Relaxed structures from a DFT study of these cases:
- a 2-atom Rh cluster on TiN(111), with a full layer of O in the places of the next N, and H on one O in three
- a single Rh adatom on TiN(111), with a full layer of O in the places of the next N, and H on one O in three
- a 3-atom Rh cluster on TiN(111), with a full layer of O in the places of the next N, and H on one O in three
- a 4-atom Rh cluster on TiN(111), with a full layer of O in the places of the next N, and H on one O in three
- a 5-atom Rh cluster on TiN(111), with a full layer of O in the places of the next N, and H on one O in three
- a 6-atom Rh cluster on TiN(111), with a full layer of O in the places of the next N, and H on one O in three

They can include metastable forms and reference structures, such as a clean host or a free molecule. Learned potentials proposed many of the starting structures, and made any amorphous part.

A slab (H4N36O24Rh3Ti48, net moment 4.8 μB), relaxed in r2SCAN+rVV10 with the first 48 atoms held:
115
Lattice="10.3475 0 0 -5.1737 8.9612 0 0 0 28.8" pbc="T T F"
O 4.307 1.491 2
O 9.481 1.491 2
O 1.72 2.984 2
O 6.894 2.984 2
O -0.866 4.478 2
O 4.307 4.478 2
O 1.72 5.971 2
O 6.894 5.971 2
O -0.866 7.465 2
O 4.307 7.465 2
O -3.454 8.958 2
O 1.72 8.958 2
Ti 0.858 1.491 2.95
Ti 6.032 1.491 2.95
Ti 3.445 2.984 2.95
Ti 8.618 2.984 2.95
Ti 0.858 4.478 2.95
Ti 6.032 4.478 2.95
Ti -1.729 5.971 2.95
Ti 3.445 5.971 2.95
Ti 0.858 7.465 2.95
Ti 6.031 7.465 2.95
Ti -1.729 8.958 2.95
Ti 3.445 8.958 2.95
N 2.583 1.491 4.17
N 7.756 1.491 4.17
N -0.004 2.984 4.17
N 5.17 2.984 4.17
N 2.583 4.478 4.17
N 7.756 4.478 4.17
N -0.004 5.971 4.17
N 5.17 5.971 4.17
N -2.591 7.465 4.17
N 2.583 7.465 4.17
N -0.004 8.958 4.17
N 5.17 8.958 4.17
Ti 4.307 1.491 5.389
Ti 9.481 1.491 5.389
Ti 1.72 2.984 5.389
Ti 6.894 2.984 5.389
Ti -0.866 4.478 5.389
Ti 4.307 4.478 5.389
Ti 1.72 5.971 5.389
Ti 6.894 5.971 5.389
Ti -0.866 7.465 5.389
Ti 4.307 7.465 5.389
Ti -3.454 8.958 5.389
Ti 1.72 8.958 5.389
N 0.858 1.496 6.617
N 6.031 1.492 6.613
N -1.724 2.985 6.616
N 3.446 2.985 6.612
N 0.855 4.476 6.619
N 6.035 4.473 6.614
N -1.73 5.973 6.617
N 3.444 5.971 6.61
N -4.308 7.464 6.609
N 0.86 7.464 6.611
N -1.732 8.955 6.611
N 3.443 8.955 6.612
Ti 2.588 1.491 7.84
Ti 7.762 1.494 7.833
Ti 2.583 4.476 7.839
Ti 7.763 4.474 7.847
Ti -0.002 5.979 7.839
Ti 5.174 5.975 7.831
Ti 2.579 7.458 7.84
Ti -0.01 8.952 7.831
Ti 5.171 8.953 7.818
Ti -0.007 2.984 7.861
Ti 5.172 2.983 7.851
Ti -2.587 7.466 7.858
N 1.723 8.94 9.048
N -0.862 1.509 9.077
N 4.3 1.503 9.055
N 1.707 2.986 9.074
N 6.902 2.991 9.073
N -0.868 4.456 9.091
N 4.303 4.469 9.058
N -3.445 5.984 9.06
N 1.725 5.979 9.072
N -0.874 7.47 9.071
N 4.302 7.455 9.052
N -3.442 8.95 9.068
Ti 8.68 0.03 10.213
Ti 6.039 1.444 10.183
Ti 6.035 4.554 10.216
Ti -1.683 5.931 10.237
Ti 5.962 7.463 10.243
Ti 3.505 0.066 10.261
Ti 0.903 1.417 10.255
Ti 3.361 2.983 10.267
Ti 8.53 2.977 10.348
Ti 0.89 4.548 10.264
Ti 3.485 5.903 10.258
Ti 0.787 7.46 10.254
O 7.742 1.375 11.246
O 5.21 0.01 11.342
O 2.588 1.49 11.27
O 5.148 3.01 11.343
O 2.584 4.481 11.264
O -2.623 4.554 11.326
O -0.004 5.975 11.275
O 5.17 5.984 11.26
O 5.171 8.949 11.254
O 0.021 2.968 11.389
O -2.59 7.479 11.384
O 2.595 7.458 11.373
H 5.355 2.929 12.306
H -2.604 7.474 12.348
H 2.621 7.554 12.337
H -0.129 2.931 12.353
Rh 6.552 1.022 13.034
Rh 7.74 3.509 13.123
Rh 8.135 1.779 14.615

A slab (H4N36O24Rh3Ti48, net moment 1 μB), relaxed in r2SCAN+rVV10 with the first 48 atoms held:
115
Lattice="10.3475 0 0 -5.1737 8.9612 0 0 0 28.8" pbc="T T F"
O 4.307 1.491 2
O 9.481 1.491 2
O 1.72 2.984 2
O 6.894 2.984 2
O -0.866 4.478 2
O 4.307 4.478 2
O 1.72 5.971 2
O 6.894 5.971 2
O -0.866 7.465 2
O 4.307 7.465 2
O -3.454 8.958 2
O 1.72 8.958 2
Ti 0.858 1.491 2.95
Ti 6.032 1.491 2.95
Ti 3.445 2.984 2.95
Ti 8.618 2.984 2.95
Ti 0.858 4.478 2.95
Ti 6.032 4.478 2.95
Ti -1.729 5.971 2.95
Ti 3.445 5.971 2.95
Ti 0.858 7.465 2.95
Ti 6.031 7.465 2.95
Ti -1.729 8.958 2.95
Ti 3.445 8.958 2.95
N 2.583 1.491 4.17
N 7.756 1.491 4.17
N -0.004 2.984 4.17
N 5.17 2.984 4.17
N 2.583 4.478 4.17
N 7.756 4.478 4.17
N -0.004 5.971 4.17
N 5.17 5.971 4.17
N -2.591 7.465 4.17
N 2.583 7.465 4.17
N -0.004 8.958 4.17
N 5.17 8.958 4.17
Ti 4.307 1.491 5.389
Ti 9.481 1.491 5.389
Ti 1.72 2.984 5.389
Ti 6.894 2.984 5.389
Ti -0.866 4.478 5.389
Ti 4.307 4.478 5.389
Ti 1.72 5.971 5.389
Ti 6.894 5.971 5.389
Ti -0.866 7.465 5.389
Ti 4.307 7.465 5.389
Ti -3.454 8.958 5.389
Ti 1.72 8.958 5.389
N 8.625 0.008 6.615
N 0.854 1.493 6.617
N 6.038 1.488 6.612
N 3.441 2.978 6.606
N 8.623 2.983 6.618
N 0.855 4.474 6.613
N 6.03 4.47 6.613
N -1.733 5.965 6.608
N 3.449 5.98 6.599
N 0.864 7.472 6.599
N 6.027 7.467 6.611
N -1.733 8.95 6.61
Ti 0.008 0.005 7.847
Ti 2.585 1.477 7.835
Ti 5.155 2.966 7.809
Ti 2.606 4.482 7.782
Ti 7.748 4.473 7.846
Ti -0.011 5.993 7.786
Ti 5.17 5.961 7.83
Ti -2.603 7.447 7.816
Ti 2.587 7.467 7.827
Ti -0.01 8.957 7.832
Ti 7.762 1.502 7.853
Ti -0.005 2.98 7.864
N 4.302 1.504 9.042
N 1.72 2.975 9.043
N -3.442 5.976 9.046
N 1.735 5.992 9.028
N 4.297 7.451 9.05
N 1.709 8.94 9.048
N 1.709 0.01 9.085
N -0.861 1.506 9.14
N 6.912 2.98 9.088
N -0.873 4.463 9.062
N 4.304 4.477 9.053
N -0.869 7.459 9.055
Ti 3.461 0.057 10.222
Ti 6.015 1.429 10.211
Ti 3.372 2.995 10.213
Ti 6.07 4.524 10.223
Ti 0.896 4.567 10.206
Ti -1.686 5.911 10.225
Ti 5.985 7.417 10.207
Ti 3.412 8.934 10.24
Ti 3.464 5.976 10.331
Ti 0.848 7.492 10.325
Ti 0.843 1.459 10.43
Ti 8.63 2.952 10.476
O 0.157 3.144 11.209
O 2.596 4.484 11.24
O 5.16 5.944 11.248
O 0.001 5.987 11.234
O 2.562 7.427 11.241
O -0.034 8.94 11.245
O 7.616 1.383 11.31
O 2.619 1.499 11.269
O 7.721 4.524 11.285
O 5.154 8.82 11.31
O 5.157 2.981 11.373
O -2.589 7.457 11.375
H 5.114 2.971 12.336
H -2.548 7.408 12.336
Rh 8.525 2.454 12.819
Rh 0.107 0.987 12.99
Rh 0.491 3.309 13.388
H -1.064 3.652 13.862
H 0.638 3.138 14.919

A slab (H4N36O24Rh3Ti48, net moment 4.6 μB), relaxed in r2SCAN+rVV10 with the first 48 atoms held:
115
Lattice="10.3475 0 0 -5.1737 8.9612 0 0 0 28.8" pbc="T T F"
O 4.307 1.491 2
O 9.481 1.491 2
O 1.72 2.984 2
O 6.894 2.984 2
O -0.866 4.478 2
O 4.307 4.478 2
O 1.72 5.971 2
O 6.894 5.971 2
O -0.866 7.465 2
O 4.307 7.465 2
O -3.454 8.958 2
O 1.72 8.958 2
Ti 0.858 1.491 2.95
Ti 6.032 1.491 2.95
Ti 3.445 2.984 2.95
Ti 8.618 2.984 2.95
Ti 0.858 4.478 2.95
Ti 6.032 4.478 2.95
Ti -1.729 5.971 2.95
Ti 3.445 5.971 2.95
Ti 0.858 7.465 2.95
Ti 6.031 7.465 2.95
Ti -1.729 8.958 2.95
Ti 3.445 8.958 2.95
N 2.583 1.491 4.17
N 7.756 1.491 4.17
N -0.004 2.984 4.17
N 5.17 2.984 4.17
N 2.583 4.478 4.17
N 7.756 4.478 4.17
N -0.004 5.971 4.17
N 5.17 5.971 4.17
N -2.591 7.465 4.17
N 2.583 7.465 4.17
N -0.004 8.958 4.17
N 5.17 8.958 4.17
Ti 4.307 1.491 5.389
Ti 9.481 1.491 5.389
Ti 1.72 2.984 5.389
Ti 6.894 2.984 5.389
Ti -0.866 4.478 5.389
Ti 4.307 4.478 5.389
Ti 1.72 5.971 5.389
Ti 6.894 5.971 5.389
Ti -0.866 7.465 5.389
Ti 4.307 7.465 5.389
Ti -3.454 8.958 5.389
Ti 1.72 8.958 5.389
N 0.855 1.496 6.618
N 6.029 1.501 6.608
N -1.722 2.987 6.617
N 3.446 2.989 6.62
N 0.858 4.474 6.618
N 6.029 4.474 6.611
N -1.727 5.973 6.615
N 3.442 5.972 6.621
N 0.862 7.464 6.616
N 6.032 7.463 6.612
N -1.732 8.954 6.608
N 3.444 8.957 6.61
Ti 5.168 0.008 7.821
Ti 2.587 1.484 7.826
Ti 7.75 1.489 7.835
Ti 7.749 4.483 7.827
Ti 0.001 5.966 7.844
Ti 5.174 5.962 7.849
Ti -2.595 7.467 7.844
Ti 2.587 7.468 7.849
Ti 5.168 8.954 7.829
Ti 0 2.995 7.872
Ti 5.169 2.993 7.862
Ti 2.572 4.48 7.854
N 6.911 0.003 9.047
N -0.882 7.482 9.043
N -0.859 1.489 9.056
N 4.312 1.498 9.06
N 1.704 3.001 9.096
N 6.879 2.989 9.064
N -0.841 4.472 9.088
N 4.319 4.466 9.074
N 1.719 5.956 9.098
N 6.892 5.979 9.059
N 4.294 7.465 9.065
N -3.446 8.944 9.063
Ti 6.07 1.425 10.246
Ti 3.388 2.971 10.234
Ti 8.546 2.974 10.222
Ti -1.728 5.923 10.204
Ti 3.502 5.914 10.243
Ti 0.809 7.515 10.188
Ti 3.487 0.07 10.255
Ti 8.659 0.073 10.261
Ti 0.909 1.413 10.254
Ti 6.078 4.54 10.264
Ti 5.953 7.46 10.252
Ti 0.884 4.552 10.418
O -0.072 6.131 11.239
O 5.163 0.002 11.275
O 2.581 1.482 11.268
O 7.749 1.484 11.261
O -0.044 2.868 11.309
O 5.184 5.967 11.275
O 5.165 8.944 11.256
O 5.181 2.973 11.385
O 2.677 4.444 11.365
O -2.565 4.461 11.351
O -2.603 7.47 11.367
O 2.585 7.469 11.37
H 5.158 2.955 12.347
H -0.117 3.159 12.292
H -2.555 7.356 12.329
H 2.545 7.416 12.336
Rh 1.329 4.614 12.976
Rh -1.495 4.545 13.264
Rh -0.08 6.498 13.369

A slab (H4N36O24Rh3Ti48, net moment 4.8 μB), relaxed in r2SCAN+rVV10 with the first 48 atoms held:
115
Lattice="10.3475 0 0 -5.1737 8.9612 0 0 0 28.8" pbc="T T F"
O 4.307 1.491 2
O 9.481 1.491 2
O 1.72 2.984 2
O 6.894 2.984 2
O -0.866 4.478 2
O 4.307 4.478 2
O 1.72 5.971 2
O 6.894 5.971 2
O -0.866 7.465 2
O 4.307 7.465 2
O -3.454 8.958 2
O 1.72 8.958 2
Ti 0.858 1.491 2.95
Ti 6.032 1.491 2.95
Ti 3.445 2.984 2.95
Ti 8.618 2.984 2.95
Ti 0.858 4.478 2.95
Ti 6.032 4.478 2.95
Ti -1.729 5.971 2.95
Ti 3.445 5.971 2.95
Ti 0.858 7.465 2.95
Ti 6.031 7.465 2.95
Ti -1.729 8.958 2.95
Ti 3.445 8.958 2.95
N 2.583 1.491 4.17
N 7.756 1.491 4.17
N -0.004 2.984 4.17
N 5.17 2.984 4.17
N 2.583 4.478 4.17
N 7.756 4.478 4.17
N -0.004 5.971 4.17
N 5.17 5.971 4.17
N -2.591 7.465 4.17
N 2.583 7.465 4.17
N -0.004 8.958 4.17
N 5.17 8.958 4.17
Ti 4.307 1.491 5.389
Ti 9.481 1.491 5.389
Ti 1.72 2.984 5.389
Ti 6.894 2.984 5.389
Ti -0.866 4.478 5.389
Ti 4.307 4.478 5.389
Ti 1.72 5.971 5.389
Ti 6.894 5.971 5.389
Ti -0.866 7.465 5.389
Ti 4.307 7.465 5.389
Ti -3.454 8.958 5.389
Ti 1.72 8.958 5.389
N 0.858 1.492 6.616
N 6.026 1.5 6.609
N -1.723 2.988 6.61
N 3.449 2.985 6.614
N 0.862 4.477 6.613
N 6.029 4.479 6.618
N -1.729 5.977 6.616
N 3.447 5.974 6.619
N 0.861 7.466 6.612
N 6.036 7.464 6.619
N -1.733 8.955 6.615
N 3.444 8.956 6.613
Ti 5.175 0.002 7.836
Ti 2.579 1.493 7.834
Ti 7.748 1.497 7.821
Ti 0.001 2.993 7.847
Ti 2.593 4.475 7.848
Ti 7.76 4.474 7.828
Ti -0.001 5.97 7.832
Ti 5.17 5.977 7.85
Ti 5.174 8.956 7.843
Ti 5.166 2.993 7.864
Ti -2.597 7.47 7.87
Ti 2.584 7.466 7.85
N -0.87 1.512 9.046
N 1.708 8.95 9.046
N 4.311 1.505 9.066
N 1.714 2.989 9.067
N 6.884 2.987 9.063
N -0.854 4.465 9.065
N 4.315 4.465 9.078
N -3.455 5.99 9.084
N 1.729 5.98 9.068
N -0.868 7.459 9.059
N 4.314 7.46 9.084
N -3.456 8.94 9.082
Ti 3.497 0.053 10.233
Ti 8.602 0.065 10.191
Ti 6.074 1.427 10.248
Ti 0.896 1.455 10.222
Ti 6.075 4.534 10.246
Ti 3.477 5.9 10.248
Ti 3.375 2.982 10.259
Ti 8.54 2.989 10.252
Ti 0.906 4.547 10.263
Ti -1.679 5.894 10.256
Ti 0.781 7.47 10.256
Ti 5.964 7.482 10.34
O 10.227 0.109 11.241
O 5.178 0.002 11.263
O 2.595 1.466 11.349
O 7.754 1.498 11.272
O -2.586 4.477 11.269
O 2.583 4.467 11.277
O 0.008 5.967 11.258
O -2.484 7.434 11.313
O -0.004 2.993 11.373
O 5.176 2.975 11.388
O 5.167 5.918 11.37
O 2.582 7.465 11.371
H 0.065 2.867 12.334
H 2.679 7.481 12.335
H -2.724 7.591 12.292
H 5.195 2.97 12.351
Rh 5.668 7.092 13.057
Rh 1.925 0.609 13.232
Rh 9.892 0.304 13.365

A slab (H4N36O24Rh3Ti48, net moment 4.9 μB), relaxed in r2SCAN+rVV10 with the first 48 atoms held:
115
Lattice="10.3475 0 0 -5.1737 8.9612 0 0 0 28.8" pbc="T T F"
O 4.307 1.491 2
O 9.481 1.491 2
O 1.72 2.984 2
O 6.894 2.984 2
O -0.866 4.478 2
O 4.307 4.478 2
O 1.72 5.971 2
O 6.894 5.971 2
O -0.866 7.465 2
O 4.307 7.465 2
O -3.454 8.958 2
O 1.72 8.958 2
Ti 0.858 1.491 2.95
Ti 6.032 1.491 2.95
Ti 3.445 2.984 2.95
Ti 8.618 2.984 2.95
Ti 0.858 4.478 2.95
Ti 6.032 4.478 2.95
Ti -1.729 5.971 2.95
Ti 3.445 5.971 2.95
Ti 0.858 7.465 2.95
Ti 6.031 7.465 2.95
Ti -1.729 8.958 2.95
Ti 3.445 8.958 2.95
N 2.583 1.491 4.17
N 7.756 1.491 4.17
N -0.004 2.984 4.17
N 5.17 2.984 4.17
N 2.583 4.478 4.17
N 7.756 4.478 4.17
N -0.004 5.971 4.17
N 5.17 5.971 4.17
N -2.591 7.465 4.17
N 2.583 7.465 4.17
N -0.004 8.958 4.17
N 5.17 8.958 4.17
Ti 4.307 1.491 5.389
Ti 9.481 1.491 5.389
Ti 1.72 2.984 5.389
Ti 6.894 2.984 5.389
Ti -0.866 4.478 5.389
Ti 4.307 4.478 5.389
Ti 1.72 5.971 5.389
Ti 6.894 5.971 5.389
Ti -0.866 7.465 5.389
Ti 4.307 7.465 5.389
Ti -3.454 8.958 5.389
Ti 1.72 8.958 5.389
N 0.855 1.499 6.607
N 6.028 1.494 6.615
N 3.45 2.986 6.615
N 8.62 2.988 6.617
N 0.856 4.474 6.612
N 6.032 4.474 6.619
N -1.731 5.97 6.618
N 3.445 5.972 6.614
N 0.858 7.461 6.611
N 6.034 7.464 6.613
N -1.73 8.956 6.61
N 3.442 8.955 6.609
Ti -0.005 0.008 7.819
Ti 2.576 1.488 7.835
Ti 7.758 1.486 7.825
Ti 2.58 4.481 7.831
Ti -0.003 5.961 7.847
Ti 5.172 5.967 7.842
Ti -2.59 7.463 7.847
Ti 2.576 7.466 7.841
Ti -0.005 8.953 7.831
Ti -0.006 2.991 7.859
Ti 5.171 2.991 7.865
Ti 7.75 4.479 7.85
N 1.734 0.003 9.046
N 4.291 7.479 9.045
N -0.863 1.5 9.061
N 4.314 1.489 9.058
N 1.706 2.986 9.064
N 6.878 2.996 9.087
N -0.859 4.466 9.074
N 4.327 4.471 9.082
N 1.721 5.979 9.064
N 6.895 5.962 9.087
N -0.878 7.463 9.066
N 1.726 8.942 9.064
Ti 0.895 1.424 10.247
Ti 3.372 2.969 10.225
Ti 8.555 2.972 10.238
Ti -1.678 5.915 10.243
Ti 3.451 5.918 10.219
Ti 5.984 7.513 10.188
Ti 3.482 0.069 10.258
Ti 8.658 0.067 10.25
Ti 6.08 1.409 10.255
Ti 0.896 4.537 10.257
Ti 0.777 7.457 10.257
Ti 6.055 4.548 10.358
O 5.122 6.124 11.243
O 10.338 0.004 11.272
O 2.575 1.486 11.263
O 7.754 1.484 11.269
O 5.138 2.879 11.312
O 2.6 4.458 11.346
O 0.005 5.965 11.277
O -0.007 8.947 11.258
O 0.003 2.974 11.387
O -2.53 4.45 11.364
O -2.591 7.466 11.372
O 2.572 7.469 11.371
H 5.098 3.153 12.293
H -2.653 7.388 12.336
H 2.63 7.354 12.334
H -0.005 2.957 12.35
Rh 6.541 4.613 13.037
Rh 3.66 4.583 13.249
Rh 5.119 6.496 13.368

A slab (H4N36O24Rh3Ti48, net moment 4.9 μB), relaxed in r2SCAN+rVV10 with the first 48 atoms held:
115
Lattice="10.3475 0 0 -5.1737 8.9612 0 0 0 28.8" pbc="T T F"
O 4.307 1.491 2
O 9.481 1.491 2
O 1.72 2.984 2
O 6.894 2.984 2
O -0.866 4.478 2
O 4.307 4.478 2
O 1.72 5.971 2
O 6.894 5.971 2
O -0.866 7.465 2
O 4.307 7.465 2
O -3.454 8.958 2
O 1.72 8.958 2
Ti 0.858 1.491 2.95
Ti 6.032 1.491 2.95
Ti 3.445 2.984 2.95
Ti 8.618 2.984 2.95
Ti 0.858 4.478 2.95
Ti 6.032 4.478 2.95
Ti -1.729 5.971 2.95
Ti 3.445 5.971 2.95
Ti 0.858 7.465 2.95
Ti 6.031 7.465 2.95
Ti -1.729 8.958 2.95
Ti 3.445 8.958 2.95
N 2.583 1.491 4.17
N 7.756 1.491 4.17
N -0.004 2.984 4.17
N 5.17 2.984 4.17
N 2.583 4.478 4.17
N 7.756 4.478 4.17
N -0.004 5.971 4.17
N 5.17 5.971 4.17
N -2.591 7.465 4.17
N 2.583 7.465 4.17
N -0.004 8.958 4.17
N 5.17 8.958 4.17
Ti 4.307 1.491 5.389
Ti 9.481 1.491 5.389
Ti 1.72 2.984 5.389
Ti 6.894 2.984 5.389
Ti -0.866 4.478 5.389
Ti 4.307 4.478 5.389
Ti 1.72 5.971 5.389
Ti 6.894 5.971 5.389
Ti -0.866 7.465 5.389
Ti 4.307 7.465 5.389
Ti -3.454 8.958 5.389
Ti 1.72 8.958 5.389
N 0.854 1.494 6.616
N 6.029 1.499 6.607
N -1.724 2.986 6.615
N 3.446 2.987 6.617
N 0.858 4.474 6.619
N 6.03 4.474 6.612
N -1.728 5.972 6.614
N 3.443 5.97 6.618
N 0.86 7.463 6.614
N 6.031 7.461 6.612
N -1.732 8.954 6.609
N 3.443 8.956 6.61
Ti 5.169 0.009 7.82
Ti 2.584 1.485 7.823
Ti 7.749 1.487 7.836
Ti 7.753 4.481 7.831
Ti -0.002 5.965 7.843
Ti 5.171 5.961 7.848
Ti -2.598 7.466 7.841
Ti 2.583 7.462 7.846
Ti 5.168 8.952 7.832
Ti -0.003 2.99 7.864
Ti 5.168 2.99 7.859
Ti 2.576 4.478 7.851
N 6.908 0.003 9.047
N -0.883 7.478 9.045
N -0.86 1.489 9.058
N 4.311 1.499 9.06
N 1.704 2.995 9.088
N 6.879 2.986 9.064
N -0.846 4.471 9.083
N 4.315 4.465 9.074
N 1.72 5.96 9.088
N 6.894 5.979 9.063
N 4.295 7.463 9.066
N -3.448 8.942 9.064
Ti 6.069 1.423 10.249
Ti 3.382 2.969 10.236
Ti 8.545 2.969 10.225
Ti -1.725 5.918 10.218
Ti 3.496 5.916 10.241
Ti 0.811 7.514 10.187
Ti 3.483 0.066 10.25
Ti 8.656 0.068 10.258
Ti 0.907 1.408 10.253
Ti 6.068 4.535 10.257
Ti 5.95 7.455 10.258
Ti 0.881 4.551 10.366
O -0.054 6.123 11.241
O 5.163 0.003 11.272
O 2.58 1.483 11.269
O 7.749 1.486 11.264
O -0.034 2.879 11.313
O -2.574 4.458 11.347
O 5.179 5.965 11.277
O 5.167 8.946 11.258
O 5.176 2.974 11.387
O 2.645 4.448 11.363
O -2.601 7.469 11.372
O 2.583 7.466 11.371
H 5.163 2.957 12.35
H -0.076 3.148 12.292
H -2.544 7.354 12.334
H 2.519 7.385 12.335
Rh 1.37 4.619 13.037
Rh -1.512 4.588 13.249
Rh -0.053 6.5 13.367

A slab (H4N36O24Rh3Ti48, net moment 1.2 μB), relaxed in r2SCAN+rVV10 with the first 48 atoms held:
115
Lattice="10.3475 0 0 -5.1737 8.9612 0 0 0 28.8" pbc="T T F"
O 4.307 1.491 2
O 9.481 1.491 2
O 1.72 2.984 2
O 6.894 2.984 2
O -0.866 4.478 2
O 4.307 4.478 2
O 1.72 5.971 2
O 6.894 5.971 2
O -0.866 7.465 2
O 4.307 7.465 2
O -3.454 8.958 2
O 1.72 8.958 2
Ti 0.858 1.491 2.95
Ti 6.032 1.491 2.95
Ti 3.445 2.984 2.95
Ti 8.618 2.984 2.95
Ti 0.858 4.478 2.95
Ti 6.032 4.478 2.95
Ti -1.729 5.971 2.95
Ti 3.445 5.971 2.95
Ti 0.858 7.465 2.95
Ti 6.031 7.465 2.95
Ti -1.729 8.958 2.95
Ti 3.445 8.958 2.95
N 2.583 1.491 4.17
N 7.756 1.491 4.17
N -0.004 2.984 4.17
N 5.17 2.984 4.17
N 2.583 4.478 4.17
N 7.756 4.478 4.17
N -0.004 5.971 4.17
N 5.17 5.971 4.17
N -2.591 7.465 4.17
N 2.583 7.465 4.17
N -0.004 8.958 4.17
N 5.17 8.958 4.17
Ti 4.307 1.491 5.389
Ti 9.481 1.491 5.389
Ti 1.72 2.984 5.389
Ti 6.894 2.984 5.389
Ti -0.866 4.478 5.389
Ti 4.307 4.478 5.389
Ti 1.72 5.971 5.389
Ti 6.894 5.971 5.389
Ti -0.866 7.465 5.389
Ti 4.307 7.465 5.389
Ti -3.454 8.958 5.389
Ti 1.72 8.958 5.389
N 0.861 1.49 6.615
N 6.029 1.489 6.619
N 3.447 2.981 6.616
N 8.619 2.981 6.608
N 0.856 4.473 6.607
N 6.032 4.478 6.607
N -1.732 5.977 6.615
N 3.441 5.979 6.605
N -4.31 7.466 6.615
N 0.857 7.469 6.618
N -1.729 8.956 6.62
N 3.442 8.954 6.609
Ti 10.338 0.003 7.823
Ti 2.587 1.483 7.845
Ti 7.76 1.482 7.843
Ti -0.009 2.986 7.838
Ti 5.173 2.988 7.841
Ti 2.583 4.488 7.82
Ti 7.756 4.471 7.827
Ti -0.001 5.963 7.822
Ti 5.16 5.967 7.833
Ti 5.157 0 7.858
Ti -2.588 7.476 7.868
Ti 2.582 7.47 7.856
N 1.703 3.001 9.039
N 4.326 4.49 9.037
N 4.303 1.468 9.106
N 9.474 1.498 9.052
N 6.882 2.982 9.062
N -0.86 4.463 9.06
N 1.724 5.981 9.06
N 6.899 5.968 9.051
N -0.886 7.485 9.104
N 4.29 7.467 9.061
N 1.732 8.946 9.07
N -3.425 8.951 9.097
Ti 0.834 1.433 10.198
Ti 6.092 1.431 10.24
Ti 3.414 3.05 10.166
Ti 0.898 4.546 10.245
Ti 3.479 5.899 10.249
Ti 0.799 7.454 10.241
Ti 5.953 7.45 10.217
Ti 8.661 0.053 10.257
Ti 8.54 2.979 10.253
Ti 6.07 4.548 10.254
Ti -1.678 5.89 10.251
Ti 3.465 0.055 10.473
O 2.499 1.679 11.236
O 7.775 1.488 11.272
O 2.572 4.482 11.284
O 7.752 4.463 11.253
O -0.006 5.964 11.268
O 5.16 5.962 11.258
O -2.656 7.315 11.305
O -5.153 8.942 11.349
O -0.021 2.989 11.365
O 5.18 2.987 11.368
O 2.597 7.454 11.385
O 0.122 8.938 11.362
H 0.058 2.855 12.324
H 5.113 2.903 12.332
H 2.577 7.448 12.347
H -2.739 7.627 12.298
Rh 3.793 0.114 12.918
Rh 2.567 2.192 13.115
Rh 1.205 0.135 13.275

A slab (H4N36O24Rh3Ti48, net moment 5.1 μB), relaxed in RPBE with the first 48 atoms held:
115
Lattice="10.3475 0 0 -5.1737 8.9612 0 0 0 28.8" pbc="T T F"
O 4.307 1.491 2
O 9.481 1.491 2
O 1.72 2.984 2
O 6.894 2.984 2
O -0.866 4.478 2
O 4.307 4.478 2
O 1.72 5.971 2
O 6.894 5.971 2
O -0.866 7.465 2
O 4.307 7.465 2
O -3.454 8.958 2
O 1.72 8.958 2
Ti 0.858 1.491 2.95
Ti 6.032 1.491 2.95
Ti 3.445 2.984 2.95
Ti 8.619 2.984 2.95
Ti 0.858 4.478 2.95
Ti 6.032 4.478 2.95
Ti -1.729 5.971 2.95
Ti 3.445 5.971 2.95
Ti 0.858 7.465 2.95
Ti 6.031 7.465 2.95
Ti -1.729 8.958 2.95
Ti 3.445 8.958 2.95
N 2.583 1.491 4.17
N 7.756 1.491 4.17
N -0.004 2.984 4.17
N 5.17 2.984 4.17
N 2.583 4.478 4.17
N 7.756 4.478 4.17
N -0.004 5.971 4.17
N 5.17 5.971 4.17
N -2.591 7.465 4.17
N 2.583 7.465 4.17
N -0.004 8.958 4.17
N 5.17 8.958 4.17
Ti 4.307 1.491 5.389
Ti 9.481 1.491 5.389
Ti 1.72 2.984 5.389
Ti 6.894 2.984 5.389
Ti -0.866 4.478 5.389
Ti 4.307 4.478 5.389
Ti 1.72 5.971 5.389
Ti 6.894 5.971 5.389
Ti -0.866 7.465 5.389
Ti 4.307 7.465 5.389
Ti -3.454 8.958 5.389
Ti 1.72 8.958 5.389
N 0.854 1.498 6.642
N 6.028 1.493 6.646
N 3.449 2.986 6.646
N 8.621 2.988 6.65
N 0.857 4.475 6.647
N 6.032 4.475 6.649
N -1.729 5.971 6.65
N 3.445 5.972 6.647
N 0.859 7.46 6.646
N 6.034 7.465 6.645
N -1.731 8.956 6.645
N 3.441 8.955 6.644
Ti 10.344 0.003 7.878
Ti 2.577 1.493 7.887
Ti 7.757 1.488 7.883
Ti -0.006 2.99 7.914
Ti 5.171 2.989 7.914
Ti 2.581 4.481 7.889
Ti 7.751 4.481 7.901
Ti -0.005 5.962 7.904
Ti 5.173 5.97 7.892
Ti -2.591 7.46 7.902
Ti 2.579 7.462 7.901
Ti -0.002 8.954 7.883
N -0.864 1.503 9.139
N 4.313 1.491 9.131
N 1.705 2.986 9.14
N 4.321 4.472 9.144
N 1.724 5.979 9.142
N -0.878 7.46 9.143
N 4.294 7.475 9.127
N 1.724 8.945 9.139
N -3.445 8.958 9.126
N 6.882 2.99 9.151
N -0.855 4.466 9.155
N -3.448 5.972 9.153
Ti 3.483 0.068 10.344
Ti 8.656 0.071 10.343
Ti 0.895 1.422 10.34
Ti 6.075 1.415 10.348
Ti 3.373 2.974 10.32
Ti 8.546 2.983 10.339
Ti -1.684 5.907 10.347
Ti 3.469 5.918 10.317
Ti 0.776 7.457 10.347
Ti 5.971 7.489 10.301
Ti 0.907 4.538 10.357
Ti 6.06 4.541 10.385
O 10.338 0.007 11.39
O 2.577 1.485 11.384
O 7.751 1.486 11.394
O 5.148 2.912 11.436
O 0.004 5.967 11.402
O 5.14 6.077 11.413
O -0.008 8.949 11.382
O 0.003 2.977 11.523
O -2.574 4.461 11.505
O 2.63 4.461 11.492
O -2.588 7.469 11.504
O 2.572 7.47 11.5
H 5.091 3.182 12.423
H 0.001 2.957 12.492
H -2.629 7.42 12.475
H 2.61 7.378 12.47
Rh 6.589 4.54 13.356
Rh 3.612 4.469 13.522
Rh 5.086 6.378 13.681
